Relaxed point defects in CdBe2Se3 (Fdd2)

Each is one defect in a periodic cell, named by the atoms that it adds and removes. Nearby atoms may have rearranged, and its site needn't be the most stable one. Unless it was free, the lattice is the bulk crystal's, which may come from another functional.

Bi in place of one Se atom (Be24BiCd12Se35, charge +1), loosely relaxed in r2SCAN:
72
Lattice="0 0 -10.7676 0 11.6879 -5.3838 11.7255 0 -5.3838" pbc="T T T"
Be 11.695 11.647 -21.458
Cd 9.695 9.838 -18.853
Se 9.964 7.603 -17.543
Se 5.874 11.401 -17.348
Be 11.701 7.775 -16.2
Cd 11.724 4.021 -16.094
Cd 7.769 7.692 -16.149
Be 3.945 11.662 -16.094
Se 7.996 1.922 -14.963
Se 3.732 9.727 -14.967
Se 11.488 9.673 -14.992
Se 11.485 1.755 -14.824
Se 0.199 9.884 -14.813
Se 8.006 9.937 -14.833
Se 7.771 5.549 -14.664
Se 3.934 6.156 -14.665
Be 1.982 9.595 -13.554
Be 9.762 1.998 -13.483
Be 1.961 5.85 -13.494
Be 5.858 5.855 -13.465
Be 9.744 5.866 -13.502
Be 9.74 9.68 -13.498
Cd 5.868 1.836 -13.445
Cd 5.821 9.889 -13.414
Se 9.969 3.967 -12.315
Se 1.73 7.722 -12.281
Se 9.531 7.761 -12.287
Se 5.638 4.065 -12.166
Se 6.073 7.615 -12.154
Se 2.19 3.997 -12.142
Se 2.025 11.264 -12.099
Se 9.737 0.312 -11.962
Se 9.791 11.323 -11.924
Be 0.059 11.387 -10.966
Cd 7.859 3.99 -10.76
Cd 3.867 7.709 -10.789
Cd 11.675 7.696 -10.815
Be 7.799 7.83 -10.801
Be 3.826 11.636 -10.789
Be 7.787 11.677 -10.759
Be 7.824 0.023 -10.731
Be 3.967 3.882 -10.728
Se 7.563 9.767 -9.574
Se 4.179 1.922 -9.548
Se 7.717 1.773 -9.382
Se 4.095 9.951 -9.435
Se 3.946 5.585 -9.282
Se 11.715 5.577 -9.295
Se 0.025 6.169 -9.276
Se 7.851 6.152 -9.295
Cd 1.991 1.824 -8.095
Be 5.917 2.007 -8.076
Be 2.003 5.926 -8.143
Be 5.893 5.864 -8.093
Be 9.774 5.857 -8.1
Be 5.839 9.7 -8.093
Cd 1.872 9.891 -8.092
Cd 9.952 1.822 -7.904
Se 6.087 3.94 -6.869
Se 1.779 4.16 -6.9
Se 5.65 7.768 -6.896
Se 9.556 4.108 -6.754
Se 2.174 7.648 -6.785
Se 5.792 0.356 -6.524
Be 0.046 4.087 -5.584
Be 7.818 3.875 -5.405
Cd 3.919 4.073 -5.438
Be 3.914 7.829 -5.438
Bi 0.349 1.865 -4.463
Se 3.238 1.803 -4.144
Be 2.076 2.024 -2.262
Se 1.947 0.248 -1.056

Bi in place of one Se atom (Be24BiCd12Se35, charge +3), relaxed in r2SCAN:
72
Lattice="0 0 -10.7676 0 11.6879 -5.3838 11.7255 0 -5.3838" pbc="T T T"
Cd 9.784 9.811 -18.746
Se 5.871 11.396 -17.334
Se 10.138 7.423 -17.212
Cd 11.626 3.668 -16.256
Be 7.784 11.681 -16.152
Cd 7.719 7.648 -16.073
Be 3.94 7.876 -16.135
Se 8.009 1.842 -14.974
Se 3.724 9.805 -14.98
Se 11.603 10.016 -15.02
Se 8.022 9.906 -14.867
Se 11.471 1.622 -14.769
Bi 11.548 6.345 -14.849
Se 0.191 9.82 -14.837
Se 7.574 5.413 -14.72
Se 3.888 6.157 -14.654
Be 9.826 9.749 -13.673
Cd 5.868 1.81 -13.484
Be 9.703 1.891 -13.487
Be 1.952 5.865 -13.466
Be 2.006 9.767 -13.548
Be 9.291 5.496 -13.425
Be 5.758 5.786 -13.42
Cd 5.829 9.89 -13.441
Se 10.005 7.523 -12.893
Se 1.888 7.854 -12.337
Se 9.884 3.807 -12.228
Se 2.122 3.993 -12.184
Se 6.246 7.601 -12.17
Se 5.599 4.042 -12.132
Se 9.789 11.237 -11.978
Se 2.008 11.429 -12.005
Se 9.729 0.279 -11.945
Be 0.246 8.388 -11.03
Be 3.91 0.026 -10.791
Be 3.912 3.82 -10.76
Be 11.677 3.914 -10.784
Cd 11.715 7.609 -10.796
Cd 3.99 7.745 -10.782
Be 7.805 11.638 -10.796
Be 11.688 11.599 -10.768
Cd 7.751 3.967 -10.695
Be 7.41 7.822 -10.389
Se 4.136 1.919 -9.578
Se 7.622 9.758 -9.452
Se 4.168 9.954 -9.451
Se 7.582 1.721 -9.43
Se 4.047 5.568 -9.303
Se 11.689 5.551 -9.243
Se 7.919 6.122 -9.171
Cd 9.804 1.69 -8.118
Cd 2.01 1.841 -8.134
Be 5.857 1.953 -8.091
Cd 1.987 9.956 -8.085
Be 5.939 5.815 -8.013
Be 9.849 5.759 -7.976
Be 5.838 9.72 -8.024
Be 2.594 5.839 -7.749
Se 6.005 3.878 -6.877
Se 1.618 4.154 -6.913
Se 5.666 7.755 -6.861
Se 9.46 3.958 -6.805
Se 2.22 7.682 -6.767
Se 5.836 0.303 -6.549
Be 0.051 0.174 -5.472
Be 3.907 0.031 -5.378
Be 7.727 3.725 -5.438
Cd 3.854 4.006 -5.391
Se 0.215 2.015 -4.211
Se 3.648 1.799 -4.065
Be 1.933 2.027 -2.694
Se 1.896 0.345 -1.165

Bi in place of one Se atom (Be24BiCd12Se35, charge +2, atomic moments summing to 0.7 μB), loosely relaxed in r2SCAN:
72
Lattice="0 0 -10.7676 0 11.6879 -5.3838 11.7255 0 -5.3838" pbc="T T T"
Cd 9.744 9.838 -18.822
Se 10.023 7.583 -17.479
Se 5.873 11.383 -17.323
Cd 11.583 3.831 -16.153
Cd 7.79 7.639 -16.122
Be 3.985 7.879 -16.099
Be 7.801 11.66 -16.144
Se 11.59 9.935 -15.051
Se 8.021 1.849 -14.992
Se 3.731 9.808 -14.944
Se 8.031 9.881 -14.86
Se 11.479 1.664 -14.805
Se 0.205 9.873 -14.849
Se 7.627 5.431 -14.717
Se 3.916 6.165 -14.618
Be 9.845 9.721 -13.673
Cd 5.888 1.799 -13.477
Be 9.727 1.895 -13.494
Be 9.407 5.494 -13.481
Be 1.985 9.763 -13.529
Be 1.945 5.845 -13.45
Be 5.797 5.787 -13.415
Cd 5.851 9.9 -13.44
Se 10.057 7.507 -12.855
Se 1.829 7.824 -12.327
Se 9.916 3.8 -12.234
Se 2.091 3.972 -12.17
Se 6.223 7.611 -12.18
Se 5.593 4.04 -12.133
Se 9.727 0.284 -11.956
Se 9.795 11.242 -11.986
Se 2.003 11.428 -11.998
Be 0.091 8.228 -11.05
Be 3.904 0.02 -10.779
Be 3.889 3.841 -10.76
Be 11.71 3.874 -10.781
Cd 3.95 7.72 -10.799
Be 7.793 11.643 -10.817
Be 11.707 11.629 -10.784
Cd 7.77 3.952 -10.723
Be 7.392 7.827 -10.412
Se 4.121 1.924 -9.581
Se 7.574 9.775 -9.499
Se 4.133 9.929 -9.451
Se 7.584 1.711 -9.429
Se 3.991 5.575 -9.282
Bi 0.123 6.301 -9.268
Se 11.688 5.518 -9.248
Se 7.861 6.111 -9.209
Cd 9.805 1.719 -8.09
Cd 1.992 1.859 -8.117
Be 5.845 1.963 -8.102
Cd 1.948 9.903 -8.074
Be 5.897 5.819 -8.017
Be 9.814 5.818 -8.028
Be 5.818 9.715 -8.032
Be 2.369 5.896 -7.841
Se 6.021 3.882 -6.882
Se 5.681 7.757 -6.855
Se 9.472 4.009 -6.819
Se 1.705 4.108 -6.796
Se 2.267 7.693 -6.678
Se 5.82 0.319 -6.556
Be 0.041 0.124 -5.47
Be 7.754 3.753 -5.451
Be 3.895 0.021 -5.365
Cd 0.002 7.626 -5.359
Cd 3.917 4.006 -5.339
Se 0.211 1.967 -4.196
Se 3.657 1.78 -4.041
Be 1.932 2.018 -2.682
Se 1.908 0.332 -1.178

Bi in place of one Se atom (Be24BiCd12Se35, charge -1), loosely relaxed in r2SCAN:
72
Lattice="0 0 -10.7676 0 11.6879 -5.3838 11.7255 0 -5.3838" pbc="T T T"
Cd 9.682 9.856 -18.859
Se 9.964 7.58 -17.492
Se 5.886 11.367 -17.355
Be 11.707 7.829 -16.167
Be 3.912 11.682 -16.162
Cd 7.766 7.65 -16.138
Se 8.036 1.906 -14.958
Se 3.754 9.753 -14.958
Se 11.505 9.77 -14.961
Se 11.494 1.854 -14.885
Se 8.043 9.924 -14.866
Bi 0.243 9.957 -14.856
Se 7.768 5.499 -14.66
Se 3.933 6.155 -14.66
Cd 5.916 1.819 -13.452
Be 9.785 1.989 -13.485
Be 1.954 5.847 -13.466
Be 5.849 5.837 -13.452
Be 9.75 5.841 -13.482
Be 9.757 9.697 -13.499
Cd 5.865 9.859 -13.466
Be 2.075 9.647 -13.368
Se 2.186 3.937 -12.278
Se 9.989 3.932 -12.269
Se 9.509 7.745 -12.322
Se 5.647 4.066 -12.151
Se 1.767 7.723 -12.204
Se 6.051 7.603 -12.142
Se 9.746 11.416 -12.028
Se 9.724 0.349 -11.932
Se 2.036 11.365 -11.902
Be 7.813 0.019 -10.766
Be 3.923 3.837 -10.796
Cd 7.858 4.037 -10.778
Cd 0.031 4.087 -10.795
Cd 11.639 7.629 -10.767
Be 7.799 7.837 -10.81
Be 0.001 11.675 -10.782
Be 7.808 11.683 -10.788
Cd 3.882 7.665 -10.699
Se 4.109 1.904 -9.571
Se 7.528 9.766 -9.601
Se 7.561 1.789 -9.474
Se 4.07 9.931 -9.41
Se 3.908 5.487 -9.263
Se 11.707 5.475 -9.26
Se 7.851 6.167 -9.274
Se 0.028 6.179 -9.25
Cd 1.946 1.75 -8.096
Cd 9.786 1.841 -8.141
Be 5.854 1.983 -8.097
Be 1.975 5.814 -8.077
Be 5.879 5.835 -8.088
Be 9.783 5.844 -8.061
Be 5.828 9.69 -8.116
Cd 1.86 9.838 -8
Se 6.084 3.92 -6.889
Se 5.648 7.751 -6.89
Se 1.732 4.032 -6.791
Se 9.54 4.062 -6.781
Se 2.179 7.555 -6.781
Se 5.829 0.311 -6.577
Be 11.692 0.15 -5.515
Be 0.017 3.833 -5.407
Be 7.822 3.832 -5.413
Cd 3.934 4.049 -5.421
Be 3.899 7.822 -5.422
Be 3.921 0.019 -5.334
Se 0.235 1.901 -4.204
Se 3.735 1.819 -4.085
Be 2.003 2.015 -2.748
Se 1.958 0.374 -1.251

Bi in place of one Se atom (Be48BiCd24Se71, atomic moments summing to 0.7 μB), relaxed in r2SCAN:
144
Lattice="-7.817 -11.6879 5.3838 -7.817 11.6879 -5.3838 3.9085 -11.6879 -10.7676" pbc="T T T"
Se -3.686 -1.785 -14.859
Cd -5.907 -1.853 -13.505
Se -1.724 -7.781 -12.272
Se -2.178 -3.964 -12.287
Se -5.642 -4.095 -12.169
Se -6.072 -7.632 -12.147
Se -5.909 0.285 -12
Be -3.896 -0.213 -10.896
Be -11.717 -11.692 -10.761
Be -3.906 -11.693 -10.751
Be -7.796 -7.839 -10.786
Be 0.013 -7.833 -10.793
Cd -3.862 -7.705 -10.776
Cd -7.844 -4.007 -10.788
Be -3.919 -3.922 -10.8
Be -7.806 -0.002 -10.758
Bi -3.634 1.896 -9.68
Se -8.021 -13.621 -9.599
Se -0.242 -13.615 -9.588
Se -7.597 -9.774 -9.566
Se 0.219 -9.774 -9.587
Se -4.136 -2.022 -9.598
Se -11.937 -9.924 -9.459
Se -7.596 -1.77 -9.454
Se -3.699 -13.459 -9.447
Se -4.126 -9.934 -9.44
Se -7.998 1.763 -9.435
Se -7.811 -6.146 -9.291
Se -0.039 -6.149 -9.285
Se -3.879 -5.574 -9.27
Be -5.857 -17.529 -8.056
Be -1.941 -17.528 -8.067
Be -9.758 -13.731 -8.145
Be -1.969 -13.67 -8.093
Cd -5.91 -13.491 -8.068
Cd -9.739 -9.873 -8.056
Cd -1.909 -9.859 -8.073
Be -5.861 -9.698 -8.092
Be 1.965 -9.7 -8.116
Be -5.854 -5.861 -8.085
Be -9.741 -5.792 -8.123
Be -1.953 -5.849 -8.063
Be -5.872 -2.022 -8.102
Cd -9.811 -1.803 -8.089
Cd -2.013 -1.803 -8.083
Be -5.853 5.865 -8.082
Cd -5.837 1.807 -7.919
Se -1.721 -19.446 -6.869
Se -2.172 -15.603 -6.887
Se -5.642 -7.771 -6.871
Se 2.16 -7.72 -6.946
Se -6.083 -3.949 -6.884
Se -6.07 -19.299 -6.756
Se -5.645 -15.749 -6.769
Se -9.961 -7.547 -6.846
Se -1.737 -4.066 -6.772
Se -9.547 -4.048 -6.781
Se -2.155 -7.614 -6.749
Se -6.08 4.117 -6.74
Se -9.709 -12.085 -6.64
Se -1.929 -11.998 -6.565
Se -5.904 -11.359 -6.556
Se -9.788 0.326 -6.571
Se -5.827 -0.385 -6.528
Se -1.936 0.273 -6.477
Be -11.715 -7.659 -5.529
Cd -3.86 -19.349 -5.375
Cd -7.862 -15.698 -5.402
Be -3.918 -15.522 -5.418
Be -7.841 -11.704 -5.374
Be -3.913 -11.684 -5.387
Be -3.891 -7.836 -5.402
Cd -7.798 -7.666 -5.397
Cd 0.067 -7.676 -5.378
Cd -11.761 -3.96 -5.412
Cd -3.94 -4.032 -5.39
Be -7.829 -3.857 -5.411
Be -0.009 -3.855 -5.411
Be -11.718 0.018 -5.374
Be -7.817 -0.022 -5.378
Be -7.81 3.859 -5.4
Cd -3.879 4.015 -5.36
Cd -7.857 7.646 -5.387
Be -3.898 -0.035 -5.328
Se -4.139 -13.595 -4.19
Se -3.692 -9.772 -4.189
Se -8.042 -1.93 -4.178
Se -0.204 -1.94 -4.157
Se -7.586 1.908 -4.2
Se -7.612 -13.453 -4.065
Se -8.15 -9.911 -4.067
Se -11.505 -1.741 -4.06
Se -11.931 1.783 -4.071
Se -4.116 1.753 -4.058
Se -3.688 -1.801 -4.037
Se -3.882 -17.185 -3.908
Se -3.931 -6.164 -3.877
Se -11.74 -6.088 -3.902
Se -7.794 -5.531 -3.884
Se 0.03 -5.524 -3.887
Se -7.844 5.515 -3.875
Be -5.879 -17.505 -2.738
Be -5.88 -13.664 -2.711
Cd -5.869 -9.864 -2.728
Be -1.933 -9.699 -2.722
Be -5.863 -5.851 -2.683
Be -1.947 -5.853 -2.701
Be -9.768 -5.827 -2.704
Be -9.778 -1.985 -2.705
Be -1.955 -2.002 -2.691
Cd -13.702 -1.819 -2.666
Cd -5.907 -1.834 -2.679
Cd -9.718 1.814 -2.703
Cd -1.905 1.825 -2.679
Be -5.851 1.978 -2.714
Be -9.776 5.822 -2.687
Be -5.854 5.819 -2.705
Be -9.684 -9.672 -2.438
Se -6.091 -15.599 -1.516
Se -1.727 -7.767 -1.501
Se -9.985 -3.923 -1.498
Se -2.178 -3.943 -1.495
Se -9.518 -7.707 -1.41
Se -6.074 -7.622 -1.38
Se -13.457 -4.075 -1.372
Se -5.654 -4.088 -1.375
Se -5.838 -11.985 -1.19
Se -9.739 -0.312 -1.184
Se -1.925 -0.318 -1.182
Se -13.693 0.327 -1.182
Se -5.889 0.311 -1.189
Be -7.785 -11.712 0.049
Be -7.769 -7.814 0.027
Cd -3.864 -7.662 -0.01
Cd -7.856 -4.021 0.013
Be -11.722 -3.866 -0.028
Be -3.924 -3.866 -0.025
Be -11.72 0.001 -0.006
Be -3.911 -0.007 -0.01
Se -7.575 -9.769 1.219
Se -7.818 -6.147 1.532
Se -11.688 -5.528 1.508
Se -3.885 -5.533 1.501
Be -5.834 -9.688 2.683

Sb in place of one Se atom (Be24Cd12SbSe35, charge +1), loosely relaxed in r2SCAN:
72
Lattice="0 0 -10.7676 0 11.6879 -5.3838 11.7255 0 -5.3838" pbc="T T T"
Be 11.666 11.673 -21.459
Cd 9.787 9.948 -18.722
Se 9.991 7.614 -17.548
Se 5.827 11.427 -17.351
Cd 7.777 7.743 -16.18
Cd 11.694 3.953 -16.134
Be 3.907 11.664 -16.105
Se 7.95 1.975 -15.004
Se 11.568 9.599 -14.962
Se 3.74 9.714 -14.986
Se 8.059 9.995 -14.871
Se 11.443 1.744 -14.782
Se 0.219 9.9 -14.794
Se 7.737 5.604 -14.711
Se 3.933 6.156 -14.653
Be 9.644 2.145 -13.556
Be 9.701 5.949 -13.563
Be 2.021 9.563 -13.552
Cd 5.814 1.86 -13.506
Be 1.957 5.799 -13.529
Be 9.754 9.741 -13.471
Cd 5.864 9.877 -13.461
Be 5.859 5.871 -13.448
Se 9.866 4.084 -12.4
Se 1.743 7.679 -12.307
Se 9.546 7.816 -12.29
Se 2.167 3.938 -12.191
Se 5.619 4.084 -12.158
Se 6.093 7.643 -12.138
Se 2.239 11.226 -12.074
Se 9.536 0.57 -11.94
Se 9.792 11.381 -11.927
Be 11.62 3.96 -11.045
Cd 7.819 4.045 -10.757
Be 0.016 7.716 -10.833
Cd 3.874 7.671 -10.797
Be 7.823 7.878 -10.774
Be 7.662 0.116 -10.708
Be 3.938 3.876 -10.732
Cd 11.648 7.651 -10.745
Be 0.623 11.247 -10.668
Be 4.014 11.628 -10.738
Sb 11.37 1.644 -10.265
Se 4.066 1.914 -9.537
Se 7.647 9.817 -9.495
Se 7.499 1.838 -9.389
Se 4.153 9.898 -9.426
Se 11.684 5.453 -9.311
Se 3.9 5.566 -9.268
Se 0.021 6.113 -9.308
Se 7.845 6.189 -9.276
Cd 9.782 1.809 -8.07
Be 5.795 2.029 -8.057
Be 9.768 5.839 -8.096
Be 1.959 5.864 -8.113
Be 5.867 5.867 -8.093
Be 5.873 9.705 -8.066
Cd 1.921 1.799 -8.032
Cd 1.966 9.812 -8.032
Se 6.032 3.961 -6.872
Se 5.642 7.771 -6.897
Se 1.728 4.103 -6.838
Se 9.529 4.074 -6.785
Se 2.146 7.583 -6.737
Se 5.865 0.326 -6.552
Be 7.823 0.014 -5.37
Be 7.784 3.91 -5.441
Cd 3.893 4.053 -5.399
Be 3.915 7.807 -5.435
Se 3.5 1.767 -4.115
Be 2.39 1.98 -2.302
Se 1.915 0.257 -1.113

Sb in place of one Se atom (Be24Cd12SbSe35, charge +3), loosely relaxed in r2SCAN:
72
Lattice="0 0 -10.7676 0 11.6879 -5.3838 11.7255 0 -5.3838" pbc="T T T"
Cd 9.788 9.859 -18.766
Se 5.872 11.403 -17.332
Se 10.108 7.429 -17.188
Cd 11.667 3.707 -16.263
Cd 7.675 7.671 -16.06
Be 3.923 7.883 -16.15
Se 8.019 1.856 -14.976
Se 3.721 9.809 -14.981
Se 11.614 10.025 -15.021
Sb 11.374 6.412 -14.919
Se 8.026 9.927 -14.873
Se 11.486 1.652 -14.774
Se 0.194 9.824 -14.844
Se 7.56 5.422 -14.727
Se 3.89 6.178 -14.651
Be 9.837 9.787 -13.686
Cd 5.881 1.821 -13.479
Be 9.717 1.915 -13.491
Be 9.315 5.499 -13.485
Be 1.955 5.881 -13.463
Be 2.005 9.77 -13.543
Be 5.756 5.802 -13.413
Cd 5.831 9.901 -13.448
Se 10.028 7.543 -12.956
Se 1.879 7.862 -12.331
Se 9.906 3.832 -12.247
Se 2.143 3.999 -12.201
Se 6.252 7.618 -12.171
Se 5.612 4.054 -12.13
Se 9.795 11.252 -11.975
Se 2.016 11.435 -12.007
Se 9.739 0.307 -11.939
Be 0.275 8.341 -10.96
Be 3.912 0.035 -10.784
Be 7.785 0.013 -10.772
Be 3.923 3.832 -10.76
Be 11.693 3.928 -10.782
Cd 11.72 7.614 -10.819
Cd 3.99 7.744 -10.789
Be 11.701 11.617 -10.766
Be 7.808 11.654 -10.799
Cd 7.776 3.987 -10.709
Be 7.407 7.832 -10.385
Se 4.143 1.931 -9.58
Se 7.62 9.77 -9.455
Se 4.17 9.958 -9.461
Se 7.591 1.744 -9.436
Se 4.041 5.573 -9.306
Se 11.684 5.571 -9.239
Se 7.919 6.134 -9.165
Cd 9.811 1.705 -8.12
Cd 2.024 1.859 -8.119
Be 5.863 1.967 -8.096
Cd 1.993 9.971 -8.087
Be 5.929 5.821 -8.019
Be 9.842 5.763 -7.967
Be 5.834 9.734 -8.029
Be 2.552 5.838 -7.784
Se 6.015 3.888 -6.883
Se 1.645 4.151 -6.879
Se 5.652 7.766 -6.873
Se 9.478 3.966 -6.79
Se 2.213 7.685 -6.792
Se 5.844 0.315 -6.554
Be 0.069 0.181 -5.471
Be 3.915 0.04 -5.381
Be 7.73 3.735 -5.441
Cd 3.874 4.017 -5.378
Se 0.224 2.026 -4.21
Se 3.662 1.8 -4.063
Be 1.947 2.034 -2.699
Se 1.904 0.357 -1.163

Sb in place of one Se atom (Be24Cd12SbSe35, charge +2, atomic moments summing to 0.6 μB), loosely relaxed in r2SCAN:
72
Lattice="0 0 -10.7676 0 11.6879 -5.3838 11.7255 0 -5.3838" pbc="T T T"
Cd 9.786 9.909 -18.754
Se 9.984 7.618 -17.529
Se 5.827 11.409 -17.354
Cd 7.765 7.742 -16.169
Be 11.692 -0.001 -16.084
Cd 11.714 3.971 -16.129
Be 3.914 11.655 -16.11
Se 7.954 1.98 -15.02
Se 3.748 9.706 -14.994
Se 11.584 9.611 -14.947
Se 8.057 9.995 -14.869
Se 11.45 1.756 -14.79
Se 0.232 9.918 -14.794
Se 7.749 5.599 -14.694
Se 3.941 6.152 -14.65
Be 9.644 2.146 -13.583
Be 9.707 5.973 -13.562
Be 2.036 9.552 -13.561
Cd 5.825 1.853 -13.503
Be 1.98 5.807 -13.518
Be 9.754 9.745 -13.483
Cd 5.859 9.861 -13.456
Be 5.858 5.869 -13.443
Se 9.855 4.075 -12.385
Se 1.749 7.68 -12.3
Se 9.541 7.827 -12.284
Se 2.167 3.935 -12.2
Se 5.608 4.081 -12.162
Se 6.083 7.633 -12.13
Se 2.272 11.222 -12.091
Se 9.502 0.555 -11.982
Se 9.83 11.406 -11.968
Be 11.572 4.109 -11.013
Cd 7.79 4.082 -10.763
Cd 3.871 7.647 -10.779
Be 0.022 7.724 -10.843
Cd 11.649 7.688 -10.752
Be 7.812 7.883 -10.775
Be 7.645 0.093 -10.714
Be 3.933 3.867 -10.734
Be 0.67 11.216 -10.7
Be 4.035 11.62 -10.732
Sb 11.298 1.578 -10.326
Se 4.094 1.908 -9.545
Se 7.651 9.826 -9.52
Se 7.494 1.849 -9.429
Se 4.161 9.883 -9.43
Se 11.677 5.491 -9.287
Se 0.018 6.126 -9.287
Se 7.835 6.201 -9.268
Se 3.879 5.533 -9.243
Cd 1.945 1.774 -8.074
Be 1.939 5.838 -8.097
Be 5.857 5.869 -8.081
Be 9.747 5.87 -8.094
Be 5.879 9.698 -8.074
Cd 9.658 1.871 -8.009
Be 5.809 2.026 -8.043
Cd 1.993 9.783 -8.015
Se 6.037 3.958 -6.874
Se 5.643 7.771 -6.893
Se 1.691 4.037 -6.773
Se 9.541 4.111 -6.769
Se 2.149 7.542 -6.723
Se 5.878 0.318 -6.557
Be 7.831 0.024 -5.388
Be 7.777 3.917 -5.434
Cd 3.912 4.043 -5.376
Be 3.923 7.797 -5.429
Se 3.513 1.754 -4.113
Be 2.41 1.977 -2.302
Se 1.922 0.249 -1.123

Sb in place of one Se atom (Be24Cd12SbSe35, charge -1), loosely relaxed in r2SCAN:
72
Lattice="0 0 -10.7676 0 11.6879 -5.3838 11.7255 0 -5.3838" pbc="T T T"
Cd 9.698 9.857 -18.881
Se 9.958 7.623 -17.544
Se 5.875 11.365 -17.34
Cd 7.765 7.684 -16.155
Be 11.69 7.803 -16.182
Be 11.714 11.606 -16.208
Be 11.724 0.003 -16.14
Be 3.901 11.679 -16.138
Se 8.042 1.922 -14.98
Se 3.697 9.742 -14.971
Se 11.475 9.71 -14.988
Se 11.509 1.772 -14.841
Se 0.212 9.929 -14.832
Se 8.021 9.924 -14.84
Se 7.752 5.543 -14.667
Se 3.919 6.15 -14.667
Cd 5.945 1.82 -13.45
Be 9.773 1.988 -13.497
Be 1.939 5.842 -13.475
Be 5.841 5.836 -13.451
Be 9.741 5.844 -13.5
Be 1.964 9.672 -13.503
Be 9.749 9.693 -13.482
Cd 5.815 9.865 -13.458
Se 9.97 3.957 -12.32
Se 1.719 7.749 -12.273
Se 9.533 7.753 -12.28
Se 2.21 3.956 -12.235
Se 6.05 7.61 -12.154
Se 5.662 4.069 -12.138
Se 9.703 0.292 -12.001
Se 2.01 11.322 -12.002
Se 9.777 11.343 -11.934
Be 7.802 0.006 -10.766
Be 3.931 3.869 -10.777
Be 11.715 3.925 -10.843
Cd 0.014 3.993 -10.823
Cd 7.883 3.986 -10.761
Cd 3.845 7.688 -10.775
Cd 11.674 7.701 -10.78
Be 7.786 7.821 -10.805
Be 7.819 11.679 -10.785
Se 4.095 1.921 -9.553
Se 7.554 9.756 -9.591
Se 7.558 1.759 -9.448
Se 4.098 9.923 -9.447
Se 3.903 5.555 -9.28
Se 11.686 5.586 -9.281
Se 0.012 6.134 -9.302
Se 7.833 6.153 -9.285
Cd 9.806 1.816 -8.086
Be 5.843 1.989 -8.106
Be 5.861 5.843 -8.091
Be 9.76 5.849 -8.07
Be 1.963 5.884 -8.107
Be 5.829 9.692 -8.096
Cd 1.863 9.929 -8.1
Cd 1.954 1.833 -8.023
Se 6.054 3.931 -6.886
Se 5.631 7.757 -6.888
Se 1.734 4.144 -6.815
Se 9.512 4.096 -6.758
Se 2.149 7.654 -6.797
Se 5.829 0.315 -6.575
Be 3.906 0.001 -5.372
Be 7.803 3.871 -5.418
Cd 3.902 3.993 -5.389
Be 3.88 7.822 -5.429
Sb 0.233 1.918 -4.201
Se 3.76 1.763 -4.045
Be 2.03 2.005 -2.649
Se 1.964 0.312 -1.149
